Relaxed crystal structures

InNbO4 (P2/c), relaxed in PBE0:
{"group": "P2/c", "cell": {"a": 4.844, "b": 5.789, "c": 5.139, "beta": 91.1}, "sites": [["In", "2e", 0, 0.181, 0.25], ["Nb", "2f", 0.5, 0.6772, 0.25], ["O", "4g", 0.2404, 0.121, 0.5995], ["O", "4g", 0.2865, 0.3964, 0.0618]]}
